Relaxed structures from a DFT study of one Ti atom on free-standing monolayer h-BN with a Stone-Wales defect

They can include metastable forms and reference structures, such as a clean host or a free molecule. Learned potentials proposed many of the starting structures, and made any amorphous part.

A slab (B36N36Ti, net moment 2 μB), relaxed in r2SCAN+rVV10:
73
Lattice="14.9964 0 0 -7.4982 12.9873 0 0 0 14" pbc="T T F"
N 1.979 1.996 5.236
B 0.747 2.727 5.312
N 0.668 4.132 5.289
B 3.222 2.643 5.376
N 3.193 4.077 5.401
B 1.929 4.805 5.416
N 4.398 1.843 5.616
N -0.356 1.891 5.63
B -0.604 4.747 5.575
B 1.758 0.656 5.654
B 4.426 4.731 5.704
N -0.642 6.184 5.719
N 1.884 6.209 5.673
B 4.277 0.405 5.798
N 0.288 0.618 5.849
B 13.281 2.443 5.844
B 5.663 2.53 5.765
N -1.793 3.925 5.752
N 5.666 3.974 5.795
B 0.61 6.902 5.782
N 6.905 1.797 5.921
B 11.938 4.649 5.921
B -1.897 6.886 5.896
N -4.563 12.726 5.866
B 6.846 0.36 5.998
B 8.181 2.489 6.008
N 8.175 3.931 6.031
N 10.7 3.908 6.024
B 6.916 4.659 6.01
N -3.112 6.113 5.969
N 4.384 6.14 5.956
B 3.124 6.867 5.957
N -1.935 8.335 5.988
N 0.58 8.328 5.992
B -0.682 9.051 6.022
B -1.968 11.22 6.035
N -1.953 12.662 5.956
N 12.023 1.712 6.096
N 9.447 1.762 6.093
B 10.735 2.454 6.068
B 9.434 4.638 6.084
B 10.629 6.837 6.129
B -3.198 9.063 6.09
N -3.246 10.524 6.069
N -0.699 10.493 6.088
B -4.536 11.259 6.107
N 0.611 12.626 6.142
B 9.403 0.324 6.198
N 6.889 6.085 6.213
N 9.401 6.084 6.186
N -4.417 8.297 6.198
B 1.83 9.015 6.191
B 0.572 11.186 6.178
B 5.621 6.794 6.254
B 8.142 6.793 6.322
N 3.078 8.268 6.252
N 1.819 10.453 6.307
B 11.972 0.27 6.36
B 9.324 9.011 6.392
N -5.741 10.476 6.385
B 7.131 12.529 6.396
N 3.163 12.584 6.376
N 8.109 8.222 6.534
B 4.314 8.924 6.538
B 3.08 11.137 6.472
N 5.572 8.188 6.575
B 7.939 11.089 6.637
N 5.671 12.428 6.611
B 6.827 8.857 6.735
N 4.273 10.35 6.697
B 5.521 11.002 6.809
N 6.774 10.26 6.969
Ti 6.937 11.785 8.764

A slab (B36N36Ti, net moment 2 μB), relaxed in r2SCAN+rVV10:
73
Lattice="14.9964 0 0 -7.4982 12.9873 0 0 0 14" pbc="T T F"
N 6.78 10.259 5.706
B 5.543 11.015 5.843
B 6.831 8.875 5.975
N 4.29 10.36 5.971
B 7.92 11.094 5.997
N 5.676 12.441 6.043
N 5.58 8.194 6.131
N 8.116 8.231 6.195
B 4.327 8.936 6.152
B 3.097 11.144 6.206
B 7.126 12.545 6.22
B 11.99 0.27 6.32
B 9.324 9.008 6.334
N -5.749 10.495 6.329
N 3.175 12.59 6.308
B 8.149 6.801 6.401
N 3.089 8.277 6.442
N 1.833 10.459 6.375
B 9.419 0.33 6.491
N 6.899 6.093 6.502
N 9.41 6.093 6.533
B 5.63 6.806 6.456
N -4.411 8.307 6.515
B 1.843 9.022 6.497
B 0.588 11.193 6.504
N 0.625 12.632 6.543
N 12.032 1.717 6.601
N 9.459 1.769 6.602
B 10.746 2.459 6.631
B 9.444 4.645 6.627
B 10.636 6.843 6.585
B -3.185 9.067 6.602
N -3.23 10.529 6.602
N -0.686 10.499 6.591
B -1.95 11.226 6.642
B -4.51 11.265 6.571
B 6.863 0.368 6.691
B 8.195 2.496 6.691
N 8.186 3.938 6.676
N 10.71 3.915 6.682
B 6.927 4.667 6.698
N -3.103 6.121 6.736
N 4.393 6.147 6.748
B 3.135 6.877 6.741
N -1.925 8.341 6.7
N 0.59 8.334 6.694
B -0.67 9.056 6.662
N -1.937 12.669 6.727
N 0.29 0.613 6.829
N 6.917 1.804 6.774
B 11.946 4.655 6.784
B -1.887 6.891 6.801
N -4.545 12.734 6.798
B 4.303 0.417 6.885
B 13.281 2.446 6.863
B 5.677 2.538 6.931
N 5.676 3.981 6.906
B 0.62 6.909 6.91
B 1.772 0.666 7.043
N -1.785 3.929 6.951
B 4.437 4.739 6.996
N -0.632 6.189 6.975
N 1.894 6.215 7.019
N 4.41 1.85 7.075
N -0.354 1.888 7.089
B -0.596 4.752 7.123
B 3.232 2.652 7.314
N 3.202 4.083 7.292
B 1.938 4.811 7.277
N 1.988 2.006 7.45
B 0.753 2.73 7.387
N 0.677 4.135 7.404
Ti -6.572 11.639 8.294

A slab (B36N36Ti), relaxed in r2SCAN+rVV10:
73
Lattice="14.9964 0 0 -7.4982 12.9873 0 0 0 14" pbc="T T F"
Ti 6.812 11.803 6.008
N 1.975 1.982 6.48
B 0.74 2.708 6.536
N 0.67 4.115 6.527
B 3.22 2.637 6.609
N 3.189 4.069 6.62
B 1.927 4.797 6.631
B 1.765 0.632 6.848
N 4.404 1.849 6.829
N -0.376 1.869 6.781
B -0.601 4.747 6.782
N 1.886 6.208 6.845
N -1.791 3.931 6.948
B 4.428 4.734 6.872
N -0.635 6.186 6.907
B 4.291 0.413 7.009
N 0.253 0.537 6.964
B 13.275 2.447 7.03
B 5.67 2.54 6.957
N 5.67 3.983 6.96
B 0.615 6.907 6.953
N 6.912 1.81 7.11
B 6.923 4.676 7.14
B 11.941 4.662 7.103
N -3.106 6.127 7.143
N 4.389 6.151 7.07
B -1.888 6.894 7.077
B 3.129 6.879 7.078
N 0.588 8.335 7.144
N -4.547 12.731 7.075
B 6.858 0.373 7.191
B 8.188 2.504 7.187
N 8.181 3.947 7.184
N 10.703 3.924 7.199
B 9.438 4.656 7.235
N -1.923 8.344 7.169
B -0.672 9.06 7.192
B -1.953 11.23 7.228
N -1.94 12.673 7.157
N 12.024 1.728 7.297
N 9.452 1.778 7.281
B 10.737 2.47 7.258
N 6.898 6.109 7.283
N 9.407 6.104 7.31
B 5.631 6.82 7.305
B 10.635 6.858 7.279
N 3.087 8.286 7.338
B 1.838 9.029 7.317
B -3.183 9.074 7.274
N -3.228 10.535 7.271
N -0.687 10.503 7.26
B 0.583 11.198 7.345
B -4.515 11.268 7.336
N 0.623 12.639 7.323
B 9.416 0.338 7.38
B 8.149 6.819 7.397
N -4.408 8.319 7.354
N 1.828 10.465 7.45
B 9.332 9.046 7.531
N 3.177 12.598 7.55
B 11.991 0.286 7.557
N 5.585 8.226 7.552
N 8.117 8.251 7.571
B 4.326 8.953 7.586
N -5.722 10.512 7.623
B 3.087 11.152 7.619
B 6.838 8.905 7.675
N 4.282 10.369 7.802
N 6.785 10.308 7.883
B 5.532 11.031 7.905
N 5.705 12.468 7.856
B 7.968 11.166 7.98
B 7.229 12.634 7.992

A slab (B36N36Ti), relaxed in r2SCAN+rVV10:
73
Lattice="14.9964 0 0 -7.4982 12.9873 0 0 0 14" pbc="T T F"
Ti -5.662 12.463 5.611
N 6.737 10.255 6.674
B 5.502 11.008 6.799
B 6.793 8.867 6.901
N 4.249 10.353 6.913
B 7.886 11.084 6.927
N 5.635 12.433 6.987
N 5.541 8.186 7.056
N 8.082 8.222 7.083
B 4.288 8.928 7.085
B 3.057 11.137 7.142
B 11.949 0.265 7.249
B 9.295 9.001 7.196
N -5.77 10.484 7.191
B 7.081 12.541 7.169
N 3.134 12.583 7.24
B 8.113 6.793 7.293
N 1.794 10.452 7.311
B 9.378 0.323 7.415
N 6.861 6.085 7.407
N 9.373 6.083 7.422
B 5.591 6.796 7.368
N -4.444 8.296 7.399
N 3.051 8.269 7.371
B 1.805 9.014 7.43
B 0.549 11.184 7.439
N 11.992 1.713 7.515
N 9.418 1.762 7.517
B 10.706 2.453 7.541
B 9.405 4.637 7.525
B 10.6 6.834 7.475
B -3.22 9.052 7.522
N -0.723 10.49 7.533
B -4.546 11.235 7.5
N 0.584 12.624 7.472
B 6.823 0.36 7.609
B 8.154 2.489 7.601
N 8.146 3.93 7.58
N 10.671 3.908 7.585
B 6.888 4.66 7.603
N -3.141 6.112 7.638
N -1.96 8.33 7.626
N 0.554 8.325 7.628
B -0.707 9.047 7.597
N -3.263 10.512 7.559
B -1.988 11.213 7.583
N -1.98 12.66 7.649
N 6.875 1.796 7.686
B 11.907 4.648 7.687
N 4.354 6.137 7.662
B -1.923 6.88 7.714
B 3.096 6.868 7.663
N -4.595 12.722 7.726
B 4.264 0.411 7.799
N 0.245 0.613 7.757
B 13.244 2.443 7.765
B 5.637 2.531 7.84
N 5.636 3.972 7.816
B 0.582 6.9 7.835
N -1.823 3.924 7.859
B 4.396 4.729 7.909
N -0.67 6.18 7.893
N 1.856 6.206 7.944
B 1.717 0.665 7.956
N 4.368 1.841 7.987
N -0.39 1.89 7.985
B -0.634 4.744 8.038
B 3.189 2.642 8.236
N 3.163 4.073 8.212
B 1.898 4.803 8.2
B 0.712 2.726 8.308
N 0.637 4.129 8.33
N 1.946 1.995 8.389

A slab (B36N36Ti, net moment 2 μB), relaxed in r2SCAN+rVV10:
73
Lattice="14.9964 0 0 -7.4982 12.9873 0 0 0 14" pbc="T T F"
Ti -5.636 12.461 5.612
N 6.763 10.254 6.669
B 5.528 11.006 6.795
B 6.819 8.865 6.891
N 4.275 10.351 6.904
B 7.912 11.082 6.928
N 5.567 8.183 7.041
N 5.661 12.43 6.99
N 8.108 8.219 7.074
B 4.314 8.925 7.07
B 3.083 11.134 7.134
B 11.975 0.262 7.249
B 9.321 8.998 7.191
N -5.744 10.481 7.191
B 7.107 12.538 7.175
N 3.161 12.58 7.237
B 8.139 6.79 7.281
N 1.82 10.449 7.301
B 9.404 0.32 7.411
N 6.887 6.081 7.391
N 9.398 6.08 7.414
B 5.617 6.792 7.351
N -4.418 8.293 7.395
N 3.076 8.265 7.353
B 1.83 9.011 7.415
B 0.575 11.181 7.431
N 12.018 1.71 7.515
N 9.444 1.759 7.513
B 10.732 2.45 7.538
B 9.431 4.634 7.517
B 10.626 6.831 7.469
B -3.194 9.049 7.518
N -0.697 10.487 7.526
B -4.52 11.232 7.5
N 0.61 12.621 7.466
B 6.849 0.357 7.604
B 8.18 2.486 7.594
N 8.172 3.927 7.57
N 10.696 3.905 7.58
B 6.913 4.656 7.589
N -3.115 6.109 7.634
N 4.38 6.133 7.642
B 3.122 6.864 7.643
N -1.934 8.326 7.619
N 0.579 8.322 7.614
B -0.681 9.043 7.588
N -3.237 10.509 7.556
B -1.962 11.21 7.578
N -1.954 12.657 7.645
N 6.901 1.793 7.679
B 11.933 4.645 7.684
B -1.898 6.877 7.707
N -4.569 12.72 7.725
B 4.29 0.408 7.796
N 0.271 0.609 7.761
B 13.27 2.44 7.766
B 5.663 2.528 7.831
N 5.662 3.969 7.802
B 0.608 6.896 7.821
N -1.798 3.921 7.856
B 4.422 4.726 7.892
N -0.643 6.177 7.884
N 1.882 6.203 7.927
B 1.744 0.662 7.959
N 4.394 1.839 7.981
N -0.365 1.886 7.989
B -0.608 4.741 8.033
B 3.216 2.639 8.229
N 3.189 4.07 8.198
B 1.925 4.8 8.188
B 0.739 2.723 8.308
N 0.664 4.127 8.324
N 1.973 1.993 8.389

A slab (B36N36Ti, net moment 4 μB), relaxed in r2SCAN+rVV10:
73
Lattice="14.9964 0 0 -7.4982 12.9873 0 0 0 14" pbc="T T F"
B -6.888 12.059 5.776
N 1.107 0.28 5.857
B 2.091 0.636 6.821
B 7.994 10.875 6.888
N -5.667 10.425 7.314
N -4.363 12.689 7.268
B -4.422 11.216 7.354
N 1.909 1.899 7.523
N 6.796 10.378 7.522
N -0.6 1.905 7.583
B 0.63 2.617 7.624
N -3.183 10.497 7.627
B 5.542 11.131 7.648
N 5.554 12.553 7.601
B 11.856 0.347 7.721
B 4.362 0.388 7.66
B 13.126 2.547 7.712
B 9.343 9.013 7.681
Ti 14.891 0.069 7.782
N 11.873 1.802 7.75
N -1.892 3.995 7.824
N -4.406 8.312 7.809
B -3.167 9.05 7.765
B -1.921 11.204 7.758
N -1.904 12.646 7.796
N 3.093 12.626 7.835
B 6.848 0.374 7.904
B 9.35 0.367 7.892
N 4.365 1.826 7.854
N 9.363 1.81 7.912
B 10.624 2.523 7.861
B 3.131 2.574 7.869
N 0.621 4.03 7.871
N 10.611 3.972 7.912
B -0.647 4.724 7.895
B 11.855 4.705 7.889
N -3.15 6.152 7.919
B -1.908 6.883 7.93
B 10.597 6.867 7.912
N -1.918 8.329 7.884
N 8.097 8.291 7.86
B -0.666 9.042 7.93
B 6.829 8.979 7.87
N 4.316 10.432 7.891
N -0.674 10.482 7.882
B 0.583 11.197 7.931
B 3.081 11.184 7.909
N 0.595 12.638 7.918
N 6.86 1.814 7.975
B 5.613 2.537 8.003
B 8.115 2.531 7.986
N 8.111 3.973 8.043
B 1.861 4.727 8.042
B 9.363 4.691 7.988
N 9.355 6.137 7.981
N -0.657 6.165 7.981
B 8.105 6.853 8.007
N 0.583 8.32 8.037
N 1.83 10.472 7.988
N 3.111 3.994 8.1
N 5.609 3.976 8.135
B 6.862 4.693 8.119
N 6.857 6.137 8.136
N 1.846 6.16 8.134
B 0.592 6.879 8.054
N 3.084 8.304 8.139
N 5.591 8.29 8.103
B 1.835 9.032 8.059
B 4.332 9.008 8.052
B 4.36 4.703 8.173
N 4.35 6.143 8.224
B 3.096 6.867 8.183
B 5.602 6.852 8.174

A slab (B36N36Ti), relaxed in r2SCAN+rVV10:
73
Lattice="14.9964 0 0 -7.4982 12.9873 0 0 0 14" pbc="T T F"
B 6.839 8.924 5.737
N 6.811 10.348 5.674
N 5.589 8.233 5.837
N 8.113 8.258 5.789
B 8.017 11.118 5.786
B 8.121 6.819 5.935
B 4.351 8.977 5.926
B 9.343 9.031 5.88
N -5.681 10.493 5.917
N 6.868 6.097 6.004
N 9.373 6.113 6.043
B 5.605 6.803 5.967
B 10.607 6.868 6.044
N -4.403 8.317 5.996
N 3.1 8.287 6.008
N 4.352 10.422 6.008
B 5.61 11.084 6.008
N 4.356 6.109 6.089
N -3.139 6.159 6.126
B 3.109 6.846 6.082
B -1.893 6.891 6.14
N -1.906 8.337 6.116
N 0.605 8.326 6.122
B 1.86 9.03 6.096
B -3.164 9.058 6.101
N 8.134 3.95 6.247
B 6.875 4.664 6.181
B 9.385 4.671 6.194
N -0.639 6.177 6.211
N 1.86 6.152 6.185
B 0.612 6.884 6.166
B -0.65 9.049 6.158
N -3.186 10.504 6.225
N -0.652 10.49 6.241
N 1.87 10.475 6.174
B 3.133 11.176 6.181
N 5.622 3.957 6.305
N 10.641 3.958 6.305
B 4.367 4.68 6.274
B 11.871 4.721 6.259
B -4.46 11.229 6.278
B -1.916 11.206 6.312
B 0.615 11.195 6.265
N 3.204 12.618 6.34
B 6.871 0.361 6.41
B 9.42 0.35 6.376
N 6.881 1.801 6.417
N 9.412 1.792 6.397
B 5.619 2.519 6.44
B 8.143 2.511 6.356
B 10.671 2.509 6.427
N -1.879 4.035 6.41
N 3.119 3.991 6.447
B -0.625 4.748 6.398
B 1.871 4.725 6.389
N 5.772 12.485 6.432
N -1.902 12.643 6.43
N 0.644 12.633 6.358
B 12.001 0.328 6.451
B 7.385 12.486 6.476
B 4.33 0.369 6.566
N 4.36 1.816 6.592
N 11.949 1.792 6.588
N 0.627 4.043 6.561
B 3.116 2.566 6.67
N -4.45 12.647 6.654
B 13.15 2.641 6.773
N 1.88 1.896 6.989
B 0.617 2.66 6.998
B 1.875 0.444 7.1
N -0.658 2.114 7.332
N -6.878 12.886 7.591
Ti 13.898 0.512 8.326

A slab (B36N36Ti), relaxed in r2SCAN+rVV10:
73
Lattice="14.9964 0 0 -7.4982 12.9873 0 0 0 14" pbc="T T F"
N 6.829 10.368 5.541
B 6.855 8.944 5.601
N 5.605 8.248 5.695
N 8.126 8.273 5.657
B 8.026 11.144 5.686
B 5.62 6.818 5.814
B 8.134 6.833 5.79
B 4.368 8.994 5.785
B 9.354 9.046 5.751
N -5.67 10.508 5.806
N 4.371 6.118 5.925
N 6.882 6.109 5.852
N 9.386 6.124 5.89
B 3.125 6.857 5.917
B 10.618 6.88 5.889
N -4.391 8.329 5.853
N 3.116 8.298 5.86
B 1.876 9.04 5.949
N 4.368 10.437 5.867
B 5.623 11.114 5.861
B 6.889 4.675 6.022
B 9.397 4.681 6.034
N -3.127 6.168 5.956
N -0.625 6.181 6.021
N 1.875 6.159 6.001
B -1.88 6.898 5.967
B 0.626 6.891 5.987
N -1.891 8.344 5.961
N 0.62 8.333 5.964
B -3.15 9.065 5.957
B -0.635 9.056 6.007
N 1.886 10.483 6.037
B 3.151 11.188 6.047
N 5.635 3.965 6.137
N 8.147 3.96 6.09
N 10.653 3.966 6.14
B 4.381 4.688 6.098
B 11.88 4.729 6.081
N -3.17 10.51 6.09
N -0.636 10.496 6.101
B 0.632 11.202 6.127
B 9.44 0.358 6.237
B 8.157 2.52 6.202
N -1.868 4.038 6.212
B 1.887 4.73 6.184
B -0.614 4.75 6.189
B -4.443 11.233 6.151
B -1.899 11.212 6.172
N 0.661 12.641 6.219
N 3.223 12.628 6.208
B 12.027 0.333 6.332
B 6.889 0.369 6.264
N 6.895 1.809 6.262
N 9.424 1.801 6.25
B 5.634 2.528 6.275
B 10.682 2.517 6.273
N 0.641 4.042 6.334
N 3.131 3.993 6.254
N 5.792 12.508 6.278
N -1.885 12.65 6.286
B 4.348 0.377 6.414
N 4.374 1.823 6.422
N 11.956 1.8 6.444
B 7.339 12.497 6.407
B 3.128 2.567 6.48
N -4.43 12.653 6.515
B 13.148 2.644 6.579
N 1.888 1.891 6.795
B 0.633 2.666 6.776
B 1.893 0.438 6.949
N -0.646 2.125 7.123
N -6.838 12.857 7.517
Ti 14.259 0.763 8.459

A slab (B36N36Ti, net moment 4 μB), relaxed in r2SCAN+rVV10:
73
Lattice="14.9964 0 0 -7.4982 12.9873 0 0 0 14" pbc="T T F"
N 1.161 0.352 5.744
Ti 14.064 0.684 5.97
B -6.859 12.147 5.995
B 2.055 0.616 6.875
B 8.063 10.899 7.048
N 5.463 12.518 7.06
N -0.612 1.976 7.322
N -4.385 12.67 7.316
B 5.545 11.126 7.414
B 11.821 0.32 7.46
N 1.901 1.901 7.522
N -5.655 10.408 7.489
N 6.804 10.364 7.46
B -4.419 11.207 7.474
N 11.872 1.797 7.552
B 0.636 2.611 7.603
B 13.12 2.578 7.617
B 4.346 0.379 7.676
N 4.358 1.82 7.847
N 9.36 1.806 7.849
B 10.618 2.519 7.778
B 9.345 9 7.843
N 4.331 10.439 7.801
N -3.181 10.488 7.75
B -1.919 11.198 7.837
B 3.085 11.177 7.848
N -1.912 12.639 7.822
N 3.081 12.62 7.752
B 6.84 0.369 7.91
B 9.342 0.361 7.852
B 3.12 2.568 7.869
N -1.9 3.992 7.93
N 10.608 3.961 7.927
B -3.167 9.043 7.92
B 6.825 8.983 7.877
N 0.59 12.633 7.924
N 6.855 1.81 7.961
B 5.605 2.531 7.996
B 8.109 2.526 7.962
N 0.615 4.007 7.985
N 8.106 3.967 8.046
B -0.647 4.711 8.028
B 9.357 4.683 8.029
B 11.849 4.7 7.989
N -4.404 8.302 7.976
N -1.918 8.321 8.039
N 8.093 8.288 7.969
B -0.664 9.036 8.047
B 4.337 9.015 8.031
N -0.671 10.477 7.963
N 1.836 10.468 7.998
B 0.586 11.192 7.965
N 3.108 3.987 8.132
N 5.604 3.97 8.136
B 1.857 4.714 8.135
B 6.855 4.687 8.134
N -3.153 6.142 8.072
N 9.352 6.129 8.083
N -0.657 6.153 8.138
B 8.099 6.848 8.093
B -1.908 6.874 8.092
B 10.596 6.858 8.055
N 0.586 8.315 8.141
N 5.587 8.288 8.088
B 1.839 9.03 8.107
B 4.356 4.697 8.195
N 6.851 6.131 8.173
N 1.846 6.153 8.235
B 0.593 6.872 8.181
B 3.097 6.867 8.237
B 5.597 6.851 8.193
N 3.09 8.308 8.168
N 4.348 6.139 8.256

A slab (B36N36Ti, net moment 2 μB), relaxed in r2SCAN+rVV10:
73
Lattice="14.9964 0 0 -7.4982 12.9873 0 0 0 14" pbc="T T F"
Ti 6.868 11.9 5.954
B 1.883 0.367 7.978
B 4.375 0.362 7.987
B 6.872 0.362 7.992
B 9.369 0.362 7.997
B 11.862 0.367 7.988
B 14.371 0.382 7.989
N -0.626 1.818 8.032
N 1.874 1.806 7.988
N 4.373 1.804 7.981
N 6.872 1.804 7.986
N 9.371 1.804 7.992
N 11.871 1.806 7.999
B 0.625 2.533 8.009
B 3.125 2.527 7.984
B 5.623 2.526 7.982
B 8.121 2.526 7.988
B 10.62 2.527 7.996
B 13.119 2.533 8.015
N -1.877 3.972 8.014
N 0.625 3.972 8.008
N 3.124 3.969 7.992
N 5.623 3.969 7.986
N 8.122 3.969 7.991
N 10.621 3.969 8.002
B -0.626 4.693 8.011
B 1.875 4.692 8
B 4.373 4.69 7.992
B 6.872 4.69 7.99
B 9.371 4.69 7.999
B 11.87 4.692 8.007
N -3.125 6.133 8.01
N -0.626 6.134 8.01
N 1.873 6.133 8.005
N 4.373 6.133 8.002
N 6.872 6.133 7.996
N 9.372 6.133 8.006
B -1.875 6.855 8.011
B 0.624 6.855 8.009
B 3.122 6.853 8.008
B 5.622 6.852 8.001
B 8.122 6.852 8.002
B 10.622 6.853 8.011
N -4.372 8.295 8.021
N -1.875 8.297 8.013
N 0.623 8.297 8.014
N 3.121 8.295 8.022
N 5.622 8.297 8.008
N 8.123 8.297 8.007
B -3.123 9.018 8.017
B -0.626 9.019 8.011
B 1.871 9.018 8.02
B 4.368 9.015 8.026
B 6.872 9.008 7.994
B 9.377 9.015 8.023
N -5.612 10.455 8.039
N -3.122 10.461 8.015
N -0.626 10.462 8.008
N 1.87 10.461 8.022
N 4.361 10.455 8.046
N 6.872 10.463 7.985
B -4.368 11.182 8.015
B -1.874 11.184 8.004
B 0.622 11.184 8.008
B 3.116 11.182 8.024
B 5.604 11.173 7.998
B 8.14 11.173 7.994
N -6.875 12.627 7.975
N -4.374 12.627 7.991
N -1.875 12.627 7.995
N 0.623 12.627 8
N 3.122 12.627 8.003
N 5.623 12.627 7.981

A slab (B36N36Ti, net moment 2 μB), relaxed in r2SCAN+rVV10:
73
Lattice="14.9964 0 0 -7.4982 12.9873 0 0 0 14" pbc="T T F"
Ti -6.577 11.639 5.711
N 1.984 2.001 6.55
B 0.749 2.726 6.612
N 0.672 4.13 6.587
B 3.228 2.647 6.678
N 3.198 4.079 6.692
B 1.934 4.807 6.707
N 4.406 1.845 6.919
N -0.357 1.885 6.917
B -0.6 4.748 6.87
B 1.768 0.662 6.962
N -1.788 3.925 7.047
B 4.433 4.736 6.984
N -0.636 6.186 7.014
N 1.89 6.212 6.96
B 4.299 0.413 7.114
B 13.278 2.443 7.14
B 5.674 2.534 7.059
N 5.673 3.977 7.076
B 0.616 6.905 7.074
N 0.286 0.611 7.18
N 6.913 1.8 7.219
B 11.942 4.652 7.211
N 4.39 6.144 7.227
B -1.89 6.888 7.191
B 3.131 6.874 7.235
N -4.548 12.73 7.205
B 6.859 0.364 7.306
B 8.191 2.492 7.302
N 8.182 3.934 7.313
N 10.706 3.911 7.313
B 6.923 4.664 7.285
N -3.107 6.117 7.258
N -1.929 8.338 7.293
N 0.587 8.33 7.29
B -0.674 9.053 7.329
N -1.941 12.665 7.272
N 12.028 1.714 7.401
N 9.454 1.765 7.395
B 10.742 2.456 7.367
B 9.44 4.641 7.364
B 10.633 6.839 7.408
B -3.189 9.063 7.395
N -3.234 10.526 7.398
N -0.69 10.495 7.404
B -1.954 11.223 7.357
B -4.513 11.261 7.433
B 9.415 0.326 7.507
N 6.895 6.09 7.478
N 9.406 6.089 7.456
B 5.626 6.802 7.521
N -4.415 8.303 7.481
N 3.086 8.274 7.536
B 1.839 9.019 7.487
B 0.584 11.189 7.49
N 0.62 12.629 7.454
B 8.145 6.798 7.585
N 1.829 10.455 7.614
B 11.986 0.266 7.68
B 9.32 9.004 7.662
N -5.753 10.491 7.673
N 3.171 12.586 7.689
N 5.576 8.19 7.849
N 8.112 8.227 7.794
B 4.323 8.932 7.829
B 3.093 11.14 7.786
B 7.123 12.541 7.786
B 6.826 8.87 8.013
N 4.286 10.355 8.018
B 7.916 11.089 8.006
N 5.671 12.436 7.959
B 5.538 11.009 8.151
N 6.775 10.252 8.289

A slab (B36N36Ti), relaxed in r2SCAN+rVV10:
73
Lattice="14.9964 0 0 -7.4982 12.9873 0 0 0 14" pbc="T T F"
B -6.717 12.537 5.655
Ti 14.084 0.527 6.252
N -6.713 12.534 7.15
N -0.633 1.995 7.423
N 5.453 12.537 7.422
B 1.912 0.374 7.664
B 8.13 11.144 7.662
B 5.564 11.159 7.748
B 11.808 0.341 7.753
N 1.861 1.816 7.783
N 11.856 1.813 7.755
B 0.615 2.589 7.75
B 13.107 2.59 7.754
N 6.856 10.467 7.781
B 3.101 2.535 8.03
B 10.607 2.534 7.979
B 6.853 9.034 8.028
N -5.641 10.463 7.991
N -4.384 12.64 7.993
B 4.358 0.376 8.127
B 9.341 0.372 8.139
N 4.352 1.817 8.122
N 9.355 1.816 8.088
N -1.903 4.003 8.056
N 0.617 4 8.069
N 10.603 3.977 8.087
B -0.643 4.711 8.133
B 11.847 4.711 8.138
N 8.1 8.31 8.119
B 9.351 9.025 8.125
N 4.342 10.453 8.067
B -4.391 11.193 8.052
B 3.097 11.188 8.132
N 3.08 12.633 8.055
B 6.849 0.374 8.235
N 6.853 1.817 8.209
B 5.602 2.538 8.189
B 8.105 2.537 8.165
N 3.104 3.977 8.154
N 5.604 3.98 8.21
N 8.103 3.979 8.178
B 1.86 4.71 8.183
B 4.353 4.699 8.218
B 6.853 4.701 8.208
B 9.353 4.699 8.164
N -3.149 6.149 8.242
N 6.853 6.144 8.209
N 9.351 6.143 8.207
B 5.605 6.867 8.217
B 8.101 6.866 8.186
B 10.598 6.868 8.232
N -4.398 8.31 8.23
N 5.606 8.31 8.152
B 4.349 9.021 8.182
N -3.15 10.476 8.209
N -1.898 12.64 8.232
N 0.598 12.639 8.244
N -0.646 6.148 8.271
N 1.856 6.147 8.295
N 4.355 6.143 8.26
B -1.898 6.868 8.283
B 0.604 6.867 8.311
B 3.105 6.865 8.292
N -1.9 8.312 8.313
N 0.602 8.31 8.345
N 3.102 8.306 8.294
B -3.149 9.032 8.254
B -0.648 9.032 8.329
B 1.853 9.03 8.311
N -0.65 10.476 8.314
N 1.85 10.472 8.271
B -1.899 11.197 8.256
B 0.601 11.196 8.283

A slab (B36N36Ti, net moment 2 μB), relaxed in r2SCAN+rVV10:
73
Lattice="14.9964 0 0 -7.4982 12.9873 0 0 0 14" pbc="T T F"
Ti 13.123 1.083 5.952
B 1.88 0.359 8.031
B 4.375 0.361 8.031
B 6.87 0.361 8.03
B 9.365 0.359 8.029
B 11.853 0.35 7.992
B 14.389 0.35 7.993
N -0.626 1.804 7.98
N 1.875 1.804 8.009
N 4.373 1.804 8.02
N 6.872 1.804 8.019
N 9.37 1.804 8.007
N 11.871 1.804 7.978
B 0.633 2.531 7.992
B 3.125 2.526 8.01
B 5.622 2.526 8.014
B 8.12 2.526 8.008
B 10.612 2.531 7.99
B 13.121 2.547 7.993
N -1.876 3.982 8.045
N 0.624 3.97 8.009
N 3.123 3.969 8.005
N 5.622 3.969 8.006
N 8.121 3.969 8.004
N 10.621 3.97 8.008
B -0.625 4.697 8.031
B 1.875 4.692 8.01
B 4.373 4.69 8.004
B 6.872 4.69 8.004
B 9.37 4.692 8.009
B 11.87 4.697 8.03
N -3.126 6.137 8.039
N -0.625 6.137 8.04
N 1.874 6.133 8.02
N 4.373 6.133 8.006
N 6.872 6.133 8.006
N 9.371 6.133 8.019
B -1.876 6.857 8.043
B 0.625 6.856 8.031
B 3.124 6.854 8.014
B 5.622 6.854 8.004
B 8.121 6.854 8.014
B 10.62 6.856 8.031
N -4.375 8.298 8.038
N -1.876 8.299 8.047
N 0.624 8.298 8.038
N 3.123 8.297 8.019
N 5.622 8.297 8.005
N 8.122 8.297 8.02
B -3.125 9.019 8.045
B -0.626 9.019 8.044
B 1.873 9.017 8.031
B 4.372 9.017 8.009
B 6.873 9.017 8.009
B 9.372 9.017 8.031
N -5.622 10.459 8.04
N -3.125 10.462 8.047
N -0.627 10.462 8.047
N 1.871 10.459 8.038
N 4.372 10.461 8.008
N 6.873 10.461 8.009
B -4.373 11.182 8.043
B -1.876 11.183 8.044
B 0.622 11.183 8.042
B 3.118 11.179 8.029
B 5.623 11.173 7.991
B 8.127 11.179 8.031
N -6.863 12.62 8.045
N -4.372 12.626 8.04
N -1.876 12.627 8.037
N 0.62 12.626 8.038
N 3.111 12.62 8.043
N 5.622 12.627 7.979
